Relaxed crystal structures

Hf5Al3 (P63/mcm), relaxed in r2SCAN:
{"group": "P6_3/mcm", "cell": {"a": 8.091, "c": 5.678}, "sites": [["Hf", "4d", "1/3", "2/3", 0], ["Hf", "6g", 0.2388, 0, 0.25], ["Al", "6g", 0.6037, 0, 0.25]]}

Hf3Al2 (P42/mnm), relaxed in r2SCAN:
{"group": "P4_2/mnm", "cell": {"a": 7.559, "c": 6.851}, "sites": [["Hf", "4f", 0.3443, 0.3443, 0], ["Hf", "4g", 0.2005, 0.7995, 0], ["Hf", "4d", 0, 0.5, 0.25], ["Al", "8j", 0.1213, 0.1213, 0.2115]]}

Hf3PdAu2Al3 (I-4m2), relaxed in r2SCAN:
{"group": "I-4m2", "cell": {"a": 4.396, "c": 18.77}, "sites": [["Pd", "2a", 0, 0, 0], ["Au", "4e", 0, 0, 0.3337], ["Hf", "4f", 0, 0.5, 0.0806], ["Hf", "2d", 0, 0.5, 0.75], ["Al", "4f", 0, 0.5, 0.9167], ["Al", "2c", 0, 0.5, 0.25]]}

HfAuAl (P-6m2), no spin, relaxed in r2SCAN:
{"group": "P-6m2", "cell": {"a": 4.339, "c": 6.708}, "sites": [["Hf", "1a", 0, 0, 0], ["Hf", "1b", 0, 0, 0.5], ["Au", "2h", "1/3", "2/3", 0.2171], ["Al", "2i", "2/3", "1/3", 0.2787]]}

HfAuAl (R3m), relaxed in r2SCAN:
{"group": "R3m", "cell": {"a": 4.398, "c": 20.892}, "sites": [["Hf", "3a", 0, 0, 0], ["Hf", "3a", 0, 0, 0.8441], ["Al", "3a", 0, 0, 0.4173], ["Al", "3a", 0, 0, 0.2586], ["Au", "3a", 0, 0, 0.1291], ["Au", "3a", 0, 0, 0.604]]}

HfAuAl (P63mc), no spin, relaxed in r2SCAN:
{"group": "P6_3mc", "cell": {"a": 4.395, "c": 14.095}, "sites": [["Hf", "2b", "1/3", "2/3", 0], ["Hf", "2b", "1/3", "2/3", 0.7654], ["Al", "2a", 0, 0, 0.1307], ["Al", "2b", "1/3", "2/3", 0.3786], ["Au", "2b", "1/3", "2/3", 0.1903], ["Au", "2a", 0, 0, 0.432]]}

HfAuAl (R3m), relaxed in r2SCAN:
{"group": "R3m", "cell": {"a": 4.394, "c": 31.093}, "sites": [["Hf", "3a", 0, 0, 0], ["Hf", "3a", 0, 0, 0.7876], ["Hf", "3a", 0, 0, 0.8951], ["Al", "3a", 0, 0, 0.3926], ["Al", "3a", 0, 0, 0.1715], ["Al", "3a", 0, 0, 0.6119], ["Au", "3a", 0, 0, 0.086], ["Au", "3a", 0, 0, 0.5258], ["Au", "3a", 0, 0, 0.3016]]}

Hf3PdAu2Al3 (R3m), no spin, relaxed in r2SCAN:
{"group": "R3m", "cell": {"a": 4.367, "c": 31.039}, "sites": [["Hf", "3a", 0, 0, 0], ["Hf", "3a", 0, 0, 0.7903], ["Hf", "3a", 0, 0, 0.8944], ["Al", "3a", 0, 0, 0.3927], ["Al", "3a", 0, 0, 0.1733], ["Al", "3a", 0, 0, 0.6096], ["Au", "3a", 0, 0, 0.0864], ["Pd", "3a", 0, 0, 0.5242], ["Au", "3a", 0, 0, 0.3012]]}

HfAuAl (R3m), relaxed in r2SCAN:
{"group": "R3m", "cell": {"a": 4.374, "c": 61.757}, "sites": [["Hf", "3a", 0, 0, 0], ["Hf", "3a", 0, 0, 0.3916], ["Hf", "3a", 0, 0, 0.7863], ["Hf", "3a", 0, 0, 0.8416], ["Hf", "3a", 0, 0, 0.8956], ["Hf", "3a", 0, 0, 0.9477], ["Al", "3a", 0, 0, 0.6944], ["Al", "3a", 0, 0, 0.088], ["Al", "3a", 0, 0, 0.4787], ["Al", "3a", 0, 0, 0.5382], ["Al", "3a", 0, 0, 0.5869], ["Al", "3a", 0, 0, 0.643], ["Au", "3a", 0, 0, 0.0435], ["Au", "3a", 0, 0, 0.435], ["Au", "3a", 0, 0, 0.1524], ["Au", "3a", 0, 0, 0.1997], ["Au", "3a", 0, 0, 0.2586], ["Au", "3a", 0, 0, 0.3083]]}

HfAuAl (P63mc), no spin, relaxed in r2SCAN:
{"group": "P6_3mc", "cell": {"a": 4.387, "c": 6.612}, "sites": [["Hf", "2a", 0, 0, 0], ["Al", "2b", "1/3", "2/3", 0.2307], ["Au", "2b", "1/3", "2/3", 0.8175]]}

HfAuAl (R3m), relaxed in r2SCAN:
{"group": "R3m", "cell": {"a": 4.409, "c": 60.011}, "sites": [["Hf", "3a", 0, 0, 0], ["Hf", "3a", 0, 0, 0.7294], ["Hf", "3a", 0, 0, 0.7848], ["Hf", "3a", 0, 0, 0.8384], ["Hf", "3a", 0, 0, 0.8921], ["Hf", "3a", 0, 0, 0.9461], ["Al", "3a", 0, 0, 0.364], ["Al", "3a", 0, 0, 0.0888], ["Al", "3a", 0, 0, 0.4792], ["Al", "3a", 0, 0, 0.5291], ["Al", "3a", 0, 0, 0.2501], ["Al", "3a", 0, 0, 0.6384], ["Au", "3a", 0, 0, 0.0445], ["Au", "3a", 0, 0, 0.4322], ["Au", "3a", 0, 0, 0.1478], ["Au", "3a", 0, 0, 0.2048], ["Au", "3a", 0, 0, 0.5935], ["Au", "3a", 0, 0, 0.3168]]}

HfAuAl (P3m1), relaxed in r2SCAN:
{"group": "P3m1", "cell": {"a": 4.411, "c": 20.705}, "sites": [["Hf", "1a", 0, 0, 0], ["Hf", "1c", "2/3", "1/3", 0.1741], ["Hf", "1b", "1/3", "2/3", 0.349], ["Hf", "1a", 0, 0, 0.5304], ["Hf", "1a", 0, 0, 0.6911], ["Hf", "1a", 0, 0, 0.8464], ["Al", "1b", "1/3", "2/3", 0.0865], ["Al", "1a", 0, 0, 0.2615], ["Al", "1c", "2/3", "1/3", 0.4372], ["Al", "1b", "1/3", "2/3", 0.6061], ["Al", "1c", "2/3", "1/3", 0.7717], ["Al", "1c", "2/3", "1/3", 0.9169], ["Au", "1a", 0, 0, 0.1299], ["Au", "1c", "2/3", "1/3", 0.3042], ["Au", "1b", "1/3", "2/3", 0.4781], ["Au", "1c", "2/3", "1/3", 0.6369], ["Au", "1b", "1/3", "2/3", 0.7775], ["Au", "1b", "1/3", "2/3", 0.9518]]}
